Relaxed structures: I4/mmm Mn2Au(001) on Pm-3m CoAl(110)

6 cells of Mn2Au(001) on 6 of CoAl(110), with [010] along [1-12]; the film is strained by +4.3% and −1.6% in the plane and −1.5% along its normal. The learned potential PET-MAD placed the film on the substrate, for up to three pairs of terminations. DFT then relaxed up to 6 Å on each side of the interface, with the rest of the substrate held and the rest of the film rigid, and the same atoms of each slab alone.

The strained slab of I4/mmm Mn2Au(001) alone (18 Au and 36 Mn atoms), relaxed in r2SCAN+rVV10:
54
Lattice="5.633 3.9832 0 -5.633 7.9663 0 0 0 25.6" pbc="T T F"
Mn 0.465 3.316 7.264
Mn 3.281 5.308 7.264
Mn -1.413 5.971 7.264
Mn 1.404 7.963 7.264
Mn -3.29 8.627 7.264
Mn -0.474 10.618 7.264
Mn -0.005 0.992 8.604
Mn 2.812 2.984 8.604
Mn -1.882 3.648 8.604
Mn 0.934 5.639 8.604
Mn -3.76 6.303 8.604
Mn -0.943 8.295 8.604
Au 0.465 3.316 10.017
Au 3.281 5.307 10.017
Au -1.413 5.971 10.017
Au 1.404 7.963 10.017
Au -3.291 8.627 10.017
Au -0.474 10.618 10.017
Mn -0.005 0.992 11.413
Mn 2.812 2.984 11.413
Mn -1.882 3.648 11.413
Mn 0.934 5.639 11.413
Mn -3.76 6.303 11.413
Mn -0.943 8.295 11.413
Mn 0.465 3.316 12.775
Mn 3.281 5.307 12.775
Mn -1.413 5.971 12.775
Mn 1.404 7.963 12.775
Mn -3.291 8.627 12.775
Mn -0.474 10.618 12.775
Au -0.005 0.992 14.18
Au 2.812 2.984 14.18
Au -1.882 3.648 14.18
Au 0.934 5.639 14.18
Au -3.76 6.303 14.18
Au -0.943 8.295 14.18
Mn 0.465 3.316 15.584
Mn 3.281 5.307 15.584
Mn -1.413 5.971 15.584
Mn 1.404 7.963 15.584
Mn -3.291 8.627 15.584
Mn -0.474 10.618 15.584
Mn -0.005 0.992 16.938
Mn 2.812 2.984 16.938
Mn -1.882 3.648 16.938
Mn 0.934 5.639 16.938
Mn -3.76 6.303 16.938
Mn -0.943 8.295 16.938
Au 0.465 3.316 18.343
Au 3.281 5.307 18.343
Au -1.413 5.971 18.343
Au 1.404 7.963 18.343
Au -3.291 8.627 18.343
Au -0.474 10.618 18.343

The interface (36 Al, 18 Au, 36 Co and 36 Mn atoms), relaxed in r2SCAN+rVV10:
126
Lattice="5.633 3.9832 0 -5.633 7.9663 0 0 0 38.4" pbc="T T F"
Al -1.408 3.988 7.564
Al 1.409 3.988 7.564
Al 4.225 3.988 7.564
Al -4.224 7.971 7.564
Al -1.408 7.971 7.564
Al 1.409 7.971 7.564
Co 0.001 1.994 7.722
Co 2.817 1.994 7.722
Co -2.816 5.978 7.722
Co 0.001 5.978 7.722
Co 2.817 5.978 7.722
Co 0.001 9.961 7.722
Al -1.408 1.991 9.613
Al 1.408 1.991 9.613
Al -4.225 5.974 9.613
Al -1.408 5.974 9.613
Al 1.408 5.974 9.613
Al -1.408 9.957 9.613
Co 0 -0.001 9.659
Co -2.816 3.982 9.659
Co 0 3.982 9.659
Co 2.817 3.982 9.659
Co -2.816 7.966 9.659
Co 0 7.966 9.659
Co 0 1.991 11.616
Co 2.817 1.992 11.616
Al -1.409 3.983 11.607
Al 1.408 3.983 11.607
Al 4.224 3.983 11.607
Co -2.816 5.975 11.616
Co 0 5.975 11.616
Co 2.817 5.975 11.616
Al -4.225 7.966 11.607
Al -1.409 7.966 11.607
Al 1.408 7.966 11.607
Co 0 9.958 11.616
Co 0.001 -0.001 13.607
Al 1.399 1.99 13.597
Co -0.012 3.981 13.602
Co 2.819 3.979 13.591
Al -4.221 5.975 13.606
Al -1.413 5.975 13.606
Al 1.407 5.973 13.603
Al 4.221 5.974 13.606
Co -2.823 7.97 13.597
Co 0.007 7.967 13.601
Co 2.815 7.964 13.612
Al -1.403 9.957 13.597
Co 2.812 1.992 15.539
Co -0.015 1.985 15.595
Al -1.422 3.979 15.634
Al 1.375 3.976 15.571
Al 4.246 3.986 15.617
Co -2.825 5.98 15.588
Co -0.003 5.973 15.581
Co 2.817 5.965 15.582
Al -4.247 7.963 15.627
Al -1.385 7.971 15.57
Al 1.413 7.967 15.631
Co 0.014 9.963 15.59
Co 2.762 3.967 17.458
Co -2.759 7.978 17.481
Al -1.453 9.983 17.522
Al 1.448 1.97 17.551
Co -0.008 3.958 17.615
Al 1.401 5.934 17.57
Al -1.402 6.006 17.567
Co -0.009 7.99 17.605
Al -4.21 5.987 17.674
Al 4.191 5.958 17.661
Co 2.802 7.964 17.657
Co 5.626 3.984 17.793
Au 0.291 2.343 19.774
Au 3.321 4.332 19.809
Au -1.489 4.814 19.797
Au 1.349 7.144 19.796
Au -3.496 7.648 19.804
Au -0.422 9.607 19.776
Mn -1.071 7.264 21.042
Mn 2.746 2.001 21.078
Mn 0.913 4.695 21.054
Mn 5.546 3.988 21.179
Mn -3.759 5.36 21.197
Mn 3.616 6.603 21.203
Mn 0.394 2.336 22.536
Mn -1.463 4.973 22.544
Mn 1.307 6.989 22.543
Mn -3.365 7.657 22.542
Mn -0.549 9.623 22.535
Mn 3.205 4.306 22.551
Au 2.738 1.996 23.903
Au 5.554 3.989 23.921
Au 0.867 4.654 23.9
Au 3.669 6.642 23.926
Au -1.027 7.307 23.897
Au 1.807 9.304 23.924
Mn 0.39 2.329 25.302
Mn 3.207 4.321 25.302
Mn -1.487 4.985 25.302
Mn 1.329 6.976 25.302
Mn -3.365 7.64 25.302
Mn -0.548 9.632 25.302
Mn 2.737 1.997 26.656
Mn 5.554 3.989 26.656
Mn 0.86 4.653 26.656
Mn 3.676 6.644 26.656
Mn -1.018 7.308 26.656
Mn 1.799 9.3 26.656
Au 0.39 2.329 28.061
Au 3.207 4.321 28.061
Au -1.487 4.985 28.061
Au 1.329 6.976 28.061
Au -3.365 7.64 28.061
Au -0.548 9.632 28.061
Mn 2.737 1.997 29.466
Mn 5.554 3.989 29.466
Mn 0.86 4.653 29.466
Mn 3.676 6.644 29.466
Mn -1.018 7.308 29.466
Mn 1.799 9.3 29.466
Mn 0.39 2.329 30.82
Mn 3.207 4.321 30.82
Mn -1.487 4.985 30.82
Mn 1.329 6.976 30.82
Mn -3.365 7.64 30.82
Mn -0.548 9.632 30.82

The strained slab of I4/mmm Mn2Au(001) alone (18 Au and 36 Mn atoms), relaxed in r2SCAN+rVV10:
54
Lattice="5.633 3.9832 0 -5.633 7.9663 0 0 0 25.6" pbc="T T F"
Au 0.387 2.328 7.311
Au 3.203 4.32 7.311
Au -1.491 4.984 7.311
Au 1.326 6.975 7.311
Au -3.368 7.639 7.311
Au -0.552 9.63 7.311
Mn 2.734 1.996 8.62
Mn 5.55 3.988 8.62
Mn 0.856 4.652 8.62
Mn 3.673 6.643 8.62
Mn -1.022 7.307 8.62
Mn 1.795 9.299 8.62
Mn 0.387 2.328 10.049
Mn 3.203 4.32 10.049
Mn -1.491 4.984 10.049
Mn 1.326 6.975 10.049
Mn -3.368 7.639 10.049
Mn -0.552 9.631 10.049
Au 2.734 1.996 11.416
Au 5.551 3.988 11.416
Au 0.856 4.652 11.416
Au 3.673 6.644 11.416
Au -1.021 7.307 11.416
Au 1.795 9.299 11.416
Mn 0.387 2.329 12.825
Mn 3.204 4.32 12.825
Mn -1.491 4.984 12.825
Mn 1.326 6.976 12.825
Mn -3.368 7.639 12.825
Mn -0.552 9.631 12.825
Mn 2.734 1.997 14.18
Mn 5.551 3.988 14.18
Mn 0.856 4.652 14.18
Mn 3.673 6.644 14.18
Mn -1.021 7.307 14.18
Mn 1.795 9.299 14.18
Au 0.387 2.329 15.584
Au 3.204 4.32 15.584
Au -1.491 4.984 15.584
Au 1.326 6.976 15.584
Au -3.368 7.639 15.584
Au -0.552 9.631 15.584
Mn 2.734 1.997 16.989
Mn 5.551 3.988 16.989
Mn 0.856 4.652 16.989
Mn 3.673 6.644 16.989
Mn -1.021 7.307 16.989
Mn 1.795 9.299 16.989
Mn 0.387 2.329 18.343
Mn 3.204 4.32 18.343
Mn -1.491 4.984 18.343
Mn 1.326 6.976 18.343
Mn -3.368 7.639 18.343
Mn -0.552 9.631 18.343
